Relaxed point defects in Sr4Cu2O7 (C2/m)

Each is one defect in a periodic cell, named by the atoms that it adds and removes. Nearby atoms may have rearranged, and its site needn't be the most stable one. Unless it was free, the lattice is the bulk crystal's, which may come from another functional.

One O vacancy (Cu12O41Sr24, net moment 0.8 μB), relaxed in r2SCAN:
77
Lattice="-4.3334 5.7716 -7.1661 -4.3334 -5.7716 -7.1661 -4.2782 0 14.4387" pbc="T T T"
O -7.428 0 -12.081
Cu -10.208 0 -9.024
O -8.337 0 -8.553
Sr -6.016 -3.739 -7.687
Sr -5.957 0 -7.673
Sr -6.016 3.739 -7.687
O -10.799 0 -7.13
O -6.79 -1.919 -5.822
O -6.79 1.919 -5.822
O -4.915 -3.904 -5.318
Cu -4.913 -1.914 -5.328
Cu -4.913 1.914 -5.328
O -4.915 3.904 -5.318
O -4.945 0 -5.156
O -3.099 -1.922 -4.693
O -3.099 1.922 -4.693
O -9.595 0 -4.607
Sr -7.181 -3.842 -4.136
Sr -7.195 0 -4.098
Sr -7.181 3.842 -4.136
Sr -3.613 -3.86 -3.092
Sr -3.613 3.86 -3.092
Sr -3.604 0 -3.02
O -7.689 -1.929 -2.449
O -7.689 1.929 -2.449
O -5.849 -3.858 -2.004
O -5.849 3.858 -2.004
O -5.851 0 -1.949
Cu -5.883 -1.934 -1.84
Cu -5.883 1.934 -1.84
Cu -12.352 0 -1.708
O -4.021 -1.954 -1.36
O -4.021 1.954 -1.36
O -10.555 0 -1.121
Sr -8.077 -3.858 -0.444
Sr -8.084 0 -0.426
Sr -8.077 3.858 -0.444
O -6.465 -1.936 0.036
O -6.465 1.936 0.036
Sr -4.854 -3.858 0.516
Sr -4.846 0 0.496
Sr -4.854 3.858 0.516
O -2.375 0 1.192
O -8.909 -1.954 1.431
O -8.909 1.954 1.431
Cu -0.578 0 1.779
Cu -7.047 -1.934 1.912
Cu -7.047 1.934 1.912
O -7.08 0 2.02
O -7.081 -3.858 2.076
O -7.081 3.858 2.076
O -5.242 -1.929 2.522
O -5.242 1.929 2.522
Sr -9.327 0 3.09
Sr -9.318 -3.861 3.164
Sr -9.318 3.861 3.164
Sr -5.749 -3.843 4.208
Sr -5.736 0 4.17
Sr -5.749 3.843 4.208
O -3.336 0 4.677
O -9.832 -1.922 4.764
O -9.832 1.922 4.764
O -7.986 0 5.228
O -8.017 -3.905 5.39
Cu -8.018 -1.914 5.4
Cu -8.018 1.914 5.4
O -8.017 3.905 5.39
O -6.141 -1.919 5.894
O -6.141 1.919 5.894
O -8.605 -1.88 7.255
O -8.605 1.88 7.255
Sr -6.974 0 7.743
Sr -6.915 -3.738 7.758
Sr -6.915 3.738 7.758
O -4.593 0 8.622
Cu -2.723 0 9.094
O -5.502 0 12.151
